Relaxed point defects in PbS (Cmcm)

Each is one defect in a periodic cell, named by the atoms that it adds and removes. Nearby atoms may have rearranged, and its site needn't be the most stable one. Unless it was free, the lattice is the bulk crystal's, which may come from another functional.

Na in place of one Pb atom (NaPb23S24, charge +1), relaxed in r2SCAN+rVV10:
48
Lattice="0 -11.7337 0 -6.1959 -5.8668 8.5164 -6.1959 -5.8668 -8.5164" pbc="T T T"
Na -6.563 -16.564 -7.651
S -5.813 -13.944 -7.071
S -4.731 -15.356 -5.948
S -6.163 -10.042 -5.359
S -8.258 -15.974 -5.302
Pb -8.172 -13.303 -5.296
Pb -6.234 -7.385 -5.299
Pb -3.901 -12.839 -5.132
Pb -6.214 -16.021 -3.255
S -8.265 -19.277 -3.155
S -6.143 -13.347 -3.169
Pb -8.322 -10.25 -3.176
Pb -4.23 -10.152 -3.062
S -4.063 -7.479 -3.085
S -8.195 -15.895 -1.142
Pb -8.212 -13.197 -1.067
S -10.346 -10.112 -1.116
S -2.115 -10.121 -1.128
Pb -2.102 -7.483 -1.098
Pb -10.337 -19.174 -1.026
Pb -4.088 -13.233 -1.025
S -6.261 -10 -1.01
Pb -6.223 -7.301 -1.019
S -4.085 -4.17 -1.031
S -10.325 -13.339 1.039
Pb -8.393 -10.143 1.028
S -8.273 -19.197 1.081
Pb -6.179 -16.103 1.062
Pb -10.269 -16.009 1.06
S -6.193 -13.415 1.085
S -2.005 -13.397 1.096
Pb -4.19 -10.248 1.099
S -4.104 -7.572 1.073
Pb -2.09 -4.38 1.093
S -8.291 -15.916 3.168
Pb -4.127 -13.25 3.198
Pb -8.193 -13.222 3.176
S -6.212 -10.054 3.193
Pb -6.09 -7.382 3.196
S -4.12 -4.196 3.174
Pb -6.216 -16.139 5.338
S -6.222 -13.456 5.29
Pb -4.051 -10.311 5.254
S -4.07 -7.589 5.305
S -8.217 -19.325 5.361
Pb -8.163 -10.259 5.418
S -6.238 -10.118 7.371
Pb -6.092 -7.432 7.396

Na in place of one Pb atom (NaPb63S64, charge -1), relaxed in r2SCAN+rVV10:
128
Lattice="-16.5224 0 0 -8.2612 -11.7337 8.5164 -8.2612 11.7337 8.5164" pbc="T T T"
S -16.524 -4.172 3.197
S -12.393 -4.185 3.197
S -8.263 -4.186 3.195
S -4.133 -4.184 3.197
Pb -16.522 -1.472 3.185
Pb -12.389 -1.5 3.194
Pb -8.262 -1.5 3.196
Pb -4.135 -1.498 3.195
S -18.556 1.664 3.173
S -14.497 1.665 3.172
S -10.337 1.676 3.193
S -6.194 1.678 3.192
Pb -10.346 4.358 3.195
Pb -6.186 4.36 3.195
Pb -18.587 -4.364 5.327
Pb -14.461 -4.364 5.327
Pb -10.332 -4.377 5.337
Pb -6.192 -4.375 5.336
S -18.591 -1.677 5.327
S -14.458 -1.678 5.326
S -10.331 -1.685 5.32
S -6.195 -1.684 5.32
Pb -20.621 1.508 5.288
Pb -16.531 1.51 5.284
Pb -12.436 1.505 5.288
Pb -8.266 1.511 5.323
S -20.659 4.192 5.33
S -16.527 4.198 5.33
S -12.395 4.187 5.33
S -8.265 4.195 5.314
S -8.262 -4.144 7.447
Pb -20.662 -1.489 7.45
Pb -16.523 -1.486 7.45
S -10.333 1.681 7.449
Pb -22.717 4.359 7.445
Pb -18.598 4.363 7.445
Pb -14.455 4.361 7.444
Pb -10.338 4.359 7.443
Pb -16.524 10.234 7.45
S -22.758 -10.072 7.479
S -18.597 -10.057 7.458
S -14.455 -10.058 7.458
S -10.293 -10.074 7.48
Pb -22.776 -7.395 7.502
Pb -18.607 -7.375 7.451
Pb -14.446 -7.376 7.451
Pb -10.277 -7.398 7.502
S -20.656 -4.176 7.452
S -16.524 -4.175 7.455
S -12.392 -4.177 7.452
Pb -12.384 -1.49 7.45
Pb -8.263 -1.466 7.455
S -22.72 1.68 7.451
S -18.59 1.681 7.454
S -14.462 1.68 7.455
S -16.524 7.549 7.453
S -12.394 7.548 7.451
S -20.655 7.551 7.452
S -8.264 7.56 7.452
Pb -20.653 10.236 7.452
Pb -12.396 10.233 7.453
Pb -8.266 10.26 7.462
Pb -20.729 -10.236 9.586
Pb -16.528 -10.226 9.584
Pb -12.327 -10.237 9.585
Na -24.786 -10.099 9.589
S -20.664 -7.548 9.582
S -16.526 -7.543 9.583
S -12.388 -7.549 9.583
S -24.787 -7.334 9.586
Pb -22.752 -4.372 9.583
Pb -18.594 -4.364 9.583
Pb -14.453 -4.364 9.583
Pb -10.296 -4.373 9.582
S -22.729 -1.665 9.583
S -18.592 -1.677 9.582
S -14.457 -1.678 9.582
S -10.32 -1.665 9.582
Pb -24.788 1.512 9.585
Pb -20.665 1.509 9.585
Pb -16.527 1.51 9.583
Pb -12.389 1.509 9.583
S -24.787 4.196 9.586
S -20.656 4.195 9.583
S -16.526 4.193 9.584
S -12.395 4.195 9.584
Pb -22.73 7.367 9.585
Pb -18.588 7.36 9.584
Pb -14.46 7.36 9.584
Pb -10.318 7.366 9.584
S -18.589 10.047 9.583
S -14.459 10.047 9.583
S -22.728 10.055 9.583
S -10.321 10.054 9.583
Pb -26.799 -7.391 11.66
Pb -22.778 -7.391 11.659
S -20.656 -4.177 11.711
S -16.524 -4.177 11.708
S -12.393 -4.176 11.712
S -24.787 -4.143 11.717
Pb -24.785 -1.465 11.706
Pb -20.663 -1.491 11.711
Pb -16.524 -1.488 11.711
Pb -12.386 -1.489 11.712
S -26.857 1.679 11.717
S -22.717 1.681 11.717
S -18.59 1.677 11.711
S -14.462 1.678 11.711
Pb -26.858 4.357 11.72
Pb -22.715 4.359 11.721
Pb -18.596 4.358 11.719
Pb -14.456 4.359 11.718
Pb -26.855 -4.373 13.831
Pb -22.717 -4.375 13.83
Pb -18.588 -4.366 13.84
Pb -14.46 -4.365 13.841
S -26.854 -1.682 13.845
S -22.718 -1.683 13.844
S -18.591 -1.68 13.839
S -14.458 -1.678 13.838
Pb -24.788 1.512 13.845
S -28.918 4.19 13.84
S -20.655 4.185 13.84
S -16.525 4.193 13.837
Pb -28.955 1.506 13.881
Pb -20.618 1.501 13.88
Pb -16.525 1.504 13.885
S -24.788 4.196 13.852

Na in place of one Pb atom (NaPb23S24, charge +1), relaxed in HSE06:
48
Lattice="0 -11.7337 0 -6.1959 -5.8668 8.5164 -6.1959 -5.8668 -8.5164" pbc="T T T"
Na -6.581 -16.549 -7.64
S -5.802 -13.928 -7.065
S -4.734 -15.336 -5.951
S -6.156 -10.041 -5.362
S -8.269 -15.965 -5.281
Pb -8.168 -13.321 -5.294
Pb -6.238 -7.407 -5.298
Pb -3.894 -12.846 -5.131
Pb -6.229 -16.014 -3.24
S -6.139 -13.359 -3.171
Pb -8.32 -10.236 -3.181
S -8.262 -19.286 -3.15
Pb -4.232 -10.149 -3.069
S -4.066 -7.497 -3.081
S -8.193 -15.888 -1.141
Pb -8.213 -13.215 -1.071
S -10.33 -10.102 -1.139
S -2.124 -10.122 -1.147
Pb -2.12 -7.494 -1.116
Pb -10.33 -19.183 -1.031
Pb -4.081 -13.245 -1.022
S -6.258 -9.993 -1.016
Pb -6.217 -7.313 -1.018
S -4.082 -4.157 -1.029
S -10.335 -13.344 1.028
Pb -8.394 -10.125 1.015
S -8.278 -19.205 1.082
Pb -6.176 -16.092 1.067
Pb -10.27 -15.989 1.076
S -6.195 -13.422 1.087
S -1.999 -13.397 1.106
Pb -4.194 -10.241 1.106
S -4.1 -7.585 1.079
Pb -2.089 -4.356 1.097
S -8.293 -15.916 3.155
Pb -4.124 -13.262 3.2
Pb -8.192 -13.245 3.177
S -6.213 -10.045 3.188
Pb -6.08 -7.394 3.19
S -4.118 -4.187 3.171
Pb -6.226 -16.123 5.336
S -6.225 -13.464 5.288
Pb -4.059 -10.297 5.259
S -4.07 -7.596 5.302
S -8.222 -19.327 5.357
Pb -8.147 -10.252 5.445
S -6.237 -10.109 7.376
Pb -6.086 -7.448 7.39

Na in place of one Pb atom (NaPb23S24, charge -1), relaxed in HSE06:
48
Lattice="0 -11.7337 0 -6.1959 -5.8668 8.5164 -6.1959 -5.8668 -8.5164" pbc="T T T"
Na -6.199 -15.969 -7.441
S -6.195 -13.223 -7.417
Pb -4.193 -13.256 -5.369
Pb -8.213 -13.247 -5.368
S -6.199 -10.003 -5.352
S -8.247 -15.905 -5.344
Pb -6.18 -7.344 -5.317
S -4.141 -4.177 -5.339
S -8.259 -19.292 -3.183
Pb -6.216 -16.082 -3.234
S -6.197 -13.422 -3.182
Pb -8.3 -10.221 -3.164
Pb -4.106 -10.237 -3.168
S -4.129 -7.576 -3.191
S -8.262 -15.905 -1.088
Pb -8.279 -13.254 -1.07
Pb -4.114 -13.263 -1.064
S -10.354 -10.07 -1.061
S -2.052 -10.083 -1.071
S -6.197 -10.048 -1.076
Pb -6.198 -7.395 -1.073
S -4.134 -4.18 -1.089
Pb -10.381 -19.145 -1.02
Pb -2.002 -7.429 -1.017
Pb -2.015 -4.373 1.05
S -8.262 -19.304 1.071
Pb -10.386 -16.103 1.059
Pb -6.197 -16.097 1.058
S -10.329 -13.422 1.075
S -6.192 -13.442 1.074
S -2.061 -13.425 1.079
Pb -8.317 -10.233 1.067
Pb -4.09 -10.234 1.065
S -4.127 -7.573 1.072
S -8.257 -15.921 3.182
Pb -8.271 -13.272 3.182
Pb -4.116 -13.267 3.188
S -6.198 -10.051 3.172
Pb -6.198 -7.398 3.205
S -4.138 -4.184 3.181
S -8.256 -19.316 5.342
S -6.192 -13.442 5.33
Pb -8.306 -10.248 5.285
Pb -4.102 -10.232 5.284
S -4.133 -7.562 5.34
Pb -6.191 -16.103 5.353
S -6.197 -10.028 7.44
Pb -6.216 -7.371 7.441
